Relaxed surfaces of Co10Ni2BP11 (Pm)

Miller indices refer to the conventional cell with roughly a = 14.9 Å, b = 3.2 Å, c = 5.5 Å, beta = 89.7°. A slab's termination, or an adsorbate's site, needn't be the most stable one. Unless it was free, the lattice is the bulk crystal's, which may come from another functional.

A (011) slab (4 B, 40 Co, 8 Ni and 44 P atoms), relaxed in PBEsol with the first 36 atoms held:
96
Lattice="6.342 0 0 0.0576 14.9094 0 0 0 24.169" pbc="T T F"
Ni 0.912 2.4 10.55
Co 0.943 12.473 10.545
Co 4.081 0.042 10.554
Co 4.121 4.978 10.566
Co 0.95 7.467 10.561
Co 4.12 9.993 10.554
Co 1.393 0.015 10.837
Co 4.622 12.493 10.843
Ni 4.683 2.441 10.901
Co 1.462 4.962 10.866
Co 4.635 7.485 10.861
Co 1.467 9.982 10.857
B 5.878 0.86 11.604
P 2.74 1.509 11.621
P 5.944 5.92 11.63
P 2.772 6.531 11.629
P 5.942 10.952 11.618
P 2.775 11.553 11.619
P 1.183 13.449 12.539
P 1.183 3.432 12.562
P 4.368 4.025 12.568
P 1.192 8.442 12.555
P 4.366 9.039 12.556
P 4.427 14.157 12.58
Co 2.464 0.048 13.318
Ni 5.636 2.406 13.314
Co 2.504 4.985 13.331
Co 5.675 7.473 13.325
Co 2.502 10 13.318
Co 5.668 12.479 13.309
Co 6.118 0.021 13.601
Co 6.187 4.968 13.63
Co 3.017 7.491 13.625
Co 6.192 9.988 13.622
Co 3.005 12.499 13.607
Ni 3.066 2.447 13.665
P 4.258 3.391 7.025
P 1.111 4.063 7.021
P 4.292 8.384 7.044
P 1.124 9.05 7.048
P 4.282 13.385 7.082
P 1.127 14.163 7.183
Co 5.529 0.029 7.962
Ni 2.301 2.432 8.007
Co 5.571 4.913 7.966
Co 2.413 7.483 7.971
Co 5.587 9.947 7.96
Co 2.411 12.489 7.971
Ni 6.159 2.477 8.139
Co 2.99 4.874 8.121
Co 6.155 7.525 8.129
Co 2.986 9.906 8.119
Co 6.143 12.543 8.163
Co 2.943 14.893 8.185
B 1.027 0.849 8.647
P 1.11 5.868 8.723
P 4.284 6.545 8.734
P 1.11 10.897 8.726
P 4.287 11.559 8.735
P 4.236 1.561 8.757
P 2.763 3.497 9.817
P 5.958 3.991 9.832
P 2.78 8.477 9.807
P 5.952 8.978 9.806
P 2.783 13.457 9.824
P 6.016 14.108 9.854
B 4.345 0.93 14.229
P 1.124 1.509 14.323
P 4.361 5.99 14.386
P 1.183 6.489 14.389
P 4.358 11 14.366
P 1.188 11.498 14.364
P 6.02 8.413 15.447
P 2.851 9.082 15.445
P 6.047 13.392 15.404
P 2.897 14.045 15.43
P 6.04 3.451 15.453
P 2.857 4.133 15.459
Co 0.976 0.135 16.007
Co 4.701 0.126 16.028
Ni 4.154 2.445 15.964
Co 0.979 5.074 16.099
Co 4.147 7.442 16.066
Co 0.983 10.059 16.055
Co 4.177 12.42 16.058
Ni 1.602 2.476 16.221
Co 4.729 5.029 16.24
Co 1.549 7.488 16.227
Co 4.722 10.015 16.212
Co 1.573 12.464 16.209
B 2.887 0.922 16.39
P 6 1.539 17.109
P 2.85 10.906 17.138
P 6.03 11.584 17.127
P 2.846 5.931 17.16
P 6.007 6.612 17.159

A (001) slab (4 B, 40 Co, 8 Ni and 44 P atoms), relaxed in PBEsol with the first 36 atoms held:
96
Lattice="6.4053 0 0 0 14.9095 0 0 0 24.1632" pbc="T T F"
Co 0 4.9 10.406
Co 3.203 4.9 10.406
Co 0 9.915 10.429
Co 3.203 9.915 10.429
Co 0 14.852 10.405
Co 3.203 14.852 10.405
Co 0 2.399 10.977
Co 3.203 2.399 10.977
Co 0 7.407 11.013
Co 3.203 7.407 11.013
Ni 0 12.45 11.092
Ni 3.203 12.45 11.092
P 1.601 5.853 11.632
P 4.804 5.853 11.632
P 1.601 0.736 11.679
P 4.804 0.736 11.679
P 1.601 10.868 11.657
P 4.804 10.868 11.657
P 0 3.935 12.513
P 3.203 3.935 12.513
P 0 8.966 12.537
P 3.203 8.966 12.537
B 0 14.027 12.484
B 3.203 14.027 12.484
Co 1.601 2.408 13.124
Co 4.804 2.408 13.124
Ni 1.601 12.481 13.133
Ni 4.804 12.481 13.133
Co 1.601 7.414 13.155
Co 4.804 7.414 13.155
Co 1.601 4.898 13.743
Co 4.804 4.898 13.743
Co 1.601 14.865 13.702
Co 4.804 14.865 13.702
Co 1.601 9.917 13.76
Co 4.804 9.917 13.76
P 6.403 3.994 6.924
P 6.403 8.939 6.931
P 3.203 3.421 7.017
P 3.201 8.348 7.036
B 3.204 13.309 7.691
B 0.001 13.918 7.689
Co 1.36 2.426 7.808
Co 5.046 2.426 7.813
Co 1.348 7.377 7.846
Ni 1.334 12.407 7.846
Co 5.055 7.378 7.852
Ni 5.07 12.408 7.851
Co 1.869 4.796 8.171
Co 4.534 4.796 8.172
Co 1.886 9.759 8.169
Co 4.516 9.76 8.165
Co 1.88 14.704 8.187
Co 4.529 14.704 8.194
P 0.001 0.898 8.406
P 6.404 10.789 8.41
P 6.404 5.842 8.468
P 3.203 1.48 8.738
P 3.202 11.406 8.705
P 3.201 6.447 8.752
P 1.576 3.322 9.768
P 4.828 3.322 9.773
P 1.575 8.328 9.78
P 4.829 8.33 9.785
P 1.598 13.379 9.862
P 4.807 13.376 9.869
P 3.227 1.469 14.343
P 6.382 1.467 14.339
P 3.229 6.464 14.378
P 6.38 6.465 14.373
P 3.212 11.438 14.363
P 6.395 11.44 14.363
P 1.603 13.351 15.348
P 1.602 3.35 15.391
P 1.603 8.328 15.395
P 4.806 13.91 15.634
P 4.805 3.967 15.691
P 4.804 8.953 15.712
Co 0.276 0.051 15.967
Co 2.93 0.052 15.966
Co 0.275 5.013 15.979
Co 2.93 5.013 15.982
Co 0.28 10.003 15.981
Co 2.925 10.004 15.985
Co 3.455 2.427 16.288
Co 6.155 2.425 16.282
Co 3.455 7.397 16.308
Co 6.154 7.396 16.303
Ni 3.454 12.382 16.355
Ni 6.155 12.382 16.356
P 1.602 1.45 17.104
P 1.601 6.406 17.117
P 4.806 0.853 17.184
P 4.806 5.836 17.215
P 1.602 11.308 17.178
P 4.803 10.769 17.276

A (301) slab (3 B, 30 Co, 6 Ni and 33 P atoms), relaxed in PBEsol with the first 30 atoms held:
72
Lattice="3.2026 0 0 0 22.1309 0 0 0 24.3226" pbc="T T F"
P 1.601 0.061 9.911
P 1.601 7.462 9.862
P 1.601 14.767 9.937
P 0 5.528 10.698
P 0 12.82 10.725
P 0 20.246 10.719
B 0 9.895 11.201
P 0 2.496 11.304
P 0 17.191 11.333
Co 0 0.32 11.439
Co 1.601 4.042 11.418
Ni 0 7.805 11.438
Co 1.601 11.36 11.396
Co 0 15.021 11.444
Co 1.601 18.749 11.443
Ni 1.601 9.341 12.783
Co 1.601 1.915 12.87
Co 0 5.614 12.875
Co 0 12.951 12.883
Co 1.601 16.622 12.876
Co 0 20.32 12.892
P 1.601 7.163 12.99
P 1.601 21.869 13.007
P 1.601 14.428 13.148
P 1.601 11.508 13.549
P 1.601 4.107 13.599
P 1.601 18.812 13.625
P 0 2.16 14.407
P 0 9.574 14.385
P 0 16.865 14.412
P 0 1.454 7.042
P 0 8.855 7.086
P 0 16.192 7.086
P 0 13.112 7.516
P 0 20.535 7.495
Co 1.601 7.356 7.739
Co 1.601 14.703 7.798
Co 1.601 22.106 7.794
Ni 0 3.745 7.869
B 0 5.877 7.889
Co 0 10.962 7.911
Co 0 18.352 7.862
Ni 1.601 5.3 9.045
Co 0 1.546 9.246
P 1.601 3.087 9.23
Co 1.601 12.638 9.229
P 1.601 17.843 9.211
Co 1.601 20.032 9.234
Co 0 8.901 9.272
Co 0 16.277 9.288
P 1.601 10.438 9.37
Co 1.601 0.68 15.044
Co 1.601 8.11 15.022
B 0 13.904 15.026
Co 0 4.326 15.088
P 0 6.52 15.106
Ni 0 11.781 15.097
Co 1.601 15.414 15.053
Co 0 19.049 15.1
P 0 21.231 15.123
Ni 1.601 13.384 16.302
Co 1.601 6.013 16.448
Co 0 2.255 16.532
Co 0 9.661 16.502
Co 0 16.984 16.535
Co 1.601 20.73 16.47
P 1.601 3.837 16.826
P 1.601 11.237 16.827
P 1.601 18.549 16.84
P 1.601 0.759 17.248
P 1.601 8.17 17.23
P 1.601 15.476 17.226
